Relaxed structures: SiTe2

One point defect at a time was put into a sheet of SiTe2: Si vacancy; Te vacancy (site 2 of 2). The perfect cell has 24 atoms. Its lattice was held, and the atoms relaxed.

A sheet of SiTe2, relaxed in HSE06 (our DFT code):
24
Lattice="-6.8043 9.0282 0 -6.8043 -9.0282 0 0 0 16.461" pbc="T T F"
Te -7.317 -5.751 6.378
Te -10.72 1.237 6.378
Te -3.915 1.237 6.378
Te -7.317 3.277 6.378
Te -10.546 -3.51 6.626
Te -3.742 -3.51 6.626
Te -7.144 -1.004 6.626
Te -7.144 8.024 6.626
Si -6.237 -7.795 7.342
Si -6.237 1.234 7.342
Si -9.639 3.281 7.342
Si -2.835 3.281 7.342
Si -10.774 -3.281 9.119
Si -3.969 -3.281 9.119
Si -7.372 -1.234 9.119
Si -7.372 7.795 9.119
Te -6.465 -8.024 9.835
Te -6.465 1.004 9.835
Te -9.867 3.51 9.835
Te -3.063 3.51 9.835
Te -6.291 -3.277 10.083
Te -9.693 -1.237 10.083
Te -2.889 -1.237 10.083
Te -6.291 5.751 10.083

A neutral Si vacancy in a sheet of SiTe2, 24-atom cell, relaxed in HSE06 (our DFT code):
23
Lattice="-6.8043 9.0282 0 -6.8043 -9.0282 0 0 0 16.461" pbc="T T F"
Te -7.689 2.736 6.034
Te -13.172 -0.495 6.319
Te -3.988 1.428 6.334
Te -4.174 -4.032 6.416
Te -10.598 0.57 6.405
Te -10.658 -3.483 6.816
Te -6.928 -1.324 6.756
Si -9.918 2.871 7.238
Si -6.294 1.06 7.272
Te -7.416 -5.895 7.533
Si -3.108 3.323 7.722
Si -7.183 8.312 8.689
Si -3.817 -3.403 8.836
Te -2.83 -1.119 9.242
Si -10.822 -3.097 9.287
Si -7.146 -1.343 9.256
Te -6.964 -7.441 9.717
Te -9.592 3.475 9.657
Te -6.386 1.007 9.779
Te -3.693 3.583 10.148
Te -6.298 6.495 10.16
Te -5.853 -3.195 10.326
Te -9.434 -1.278 10.292

A neutral Si vacancy in a sheet of SiTe2, 24-atom cell, relaxed in PBEsol (VASP) (doubtful: it relaxed to a cell whose proportions differ from the given one's by over 8%):
23
Lattice="-6.7846 8.2513 0 -6.7846 -8.2513 0 0 0 16.461" pbc="T T F"
Te -7.702 2.474 5.806
Te -3.909 0.974 6.204
Te -10.59 0.45 6.334
Te -6.449 7.657 6.403
Te -4.205 -3.454 6.536
Te -7.153 -1.506 6.751
Te -4.29 4.935 6.828
Si -6.273 0.849 7.101
Si -9.802 2.687 7.233
Te -7.346 -5.173 7.31
Si -3.066 2.885 7.639
Si -7.133 7.702 8.827
Si -3.79 -2.955 8.991
Si -10.912 -2.929 9.323
Si -7.264 -1.299 9.257
Te -6.537 -6.454 9.592
Te -2.789 -0.688 9.551
Te -6.348 1.023 9.619
Te -9.237 3.241 9.631
Te -3.419 3.048 10.141
Te -9.544 -1.06 10.269
Te -6.311 5.939 10.409
Te -5.85 -2.984 10.48

A neutral Si vacancy in a sheet of SiTe2, 24-atom cell, relaxed in r2SCAN (our DFT code):
23
Lattice="-6.8338 8.8753 0 -6.8338 -8.8753 0 0 0 16.461" pbc="T T F"
Te -7.712 2.718 6.024
Te -3.995 1.346 6.299
Te -6.447 8.345 6.297
Te -4.17 -3.9 6.446
Te -10.677 0.544 6.37
Te -10.747 -3.433 6.795
Te -7.013 -1.348 6.763
Si -9.946 2.829 7.242
Si -6.311 1.031 7.257
Te -7.429 -5.736 7.474
Si -3.099 3.24 7.697
Si -7.222 8.17 8.692
Si -3.849 -3.324 8.893
Si -10.881 -3.053 9.28
Si -7.214 -1.327 9.273
Te -2.839 -1.046 9.333
Te -6.873 -7.264 9.669
Te -9.613 3.397 9.679
Te -6.402 1.016 9.774
Te -3.64 3.483 10.147
Te -6.34 6.341 10.159
Te -9.513 -1.216 10.294
Te -5.905 -3.161 10.377

A neutral Te vacancy (site 2 of 2) in a sheet of SiTe2, 24-atom cell, relaxed in HSE06 (our DFT code):
23
Lattice="-6.8043 9.0282 0 -6.8043 -9.0282 0 0 0 16.461" pbc="T T F"
Te -7.225 7.786 5.993
Te -4.008 1.343 6.302
Te -7.532 3.147 6.323
Te -3.942 -3.723 6.598
Te -10.321 -3.473 6.69
Te -7.128 -1.06 6.745
Te -10.814 0.964 6.711
Te -7.295 -5.95 6.874
Si -6.453 -8.267 7.324
Si -6.291 1.236 7.35
Si -9.778 3.146 7.473
Si -2.915 3.244 7.49
Si -7.317 7.959 8.492
Si -3.857 -3.188 9.052
Si -10.699 -3.172 9.15
Si -7.258 -1.187 9.251
Te -2.759 -0.996 9.658
Te -6.395 1.1 9.857
Te -9.697 3.681 9.926
Te -6.254 6.217 9.933
Te -3.348 3.527 9.951
Te -6.06 -3.13 10.264
Te -9.55 -1.26 10.275

A neutral Te vacancy (site 2 of 2) in a sheet of SiTe2, 24-atom cell, relaxed in PBEsol (VASP) (doubtful: it relaxed to a cell whose proportions differ from the given one's by over 8%):
23
Lattice="-6.7846 8.2513 0 -6.7846 -8.2513 0 0 0 16.461" pbc="T T F"
Te -7.345 6.991 6.088
Te -3.915 0.972 6.197
Te -7.406 3.05 6.252
Te -3.978 -3.277 6.627
Te -10.71 0.683 6.635
Te -7.214 -5.184 6.738
Te -10.535 -3.086 6.676
Te -7.274 -1.108 6.772
Si -6.368 -7.492 7.278
Si -6.182 1.115 7.278
Si -9.636 2.855 7.424
Si -2.851 2.91 7.379
Si -7.332 7.324 8.59
Si -3.902 -2.868 9.123
Si -10.73 -2.894 9.186
Si -7.322 -1.084 9.3
Te -2.773 -0.684 9.788
Te -6.235 1.133 9.807
Te -3.163 3.058 9.889
Te -9.575 3.258 9.916
Te -6.292 5.579 10.059
Te -6.101 -3.011 10.34
Te -9.606 -0.978 10.341

A neutral Te vacancy (site 2 of 2) in a sheet of SiTe2, 24-atom cell, relaxed in r2SCAN (our DFT code):
23
Lattice="-6.8338 8.8753 0 -6.8338 -8.8753 0 0 0 16.461" pbc="T T F"
Te -7.281 7.611 6.02
Te -4.009 1.272 6.271
Te -7.532 3.145 6.312
Te -3.953 -3.614 6.603
Te -10.419 -3.392 6.68
Te -7.185 -1.071 6.742
Te -10.842 0.916 6.684
Te -7.313 -5.813 6.832
Si -6.458 -8.127 7.321
Si -6.297 1.218 7.331
Si -9.79 3.098 7.457
Si -2.91 3.176 7.461
Si -7.357 7.829 8.524
Si -3.894 -3.118 9.076
Si -10.76 -3.121 9.161
Si -7.317 -1.163 9.258
Te -2.773 -0.931 9.702
Te -6.409 1.116 9.848
Te -3.311 3.428 9.941
Te -9.744 3.589 9.93
Te -6.294 6.066 9.959
Te -6.111 -3.105 10.28
Te -9.616 -1.199 10.289
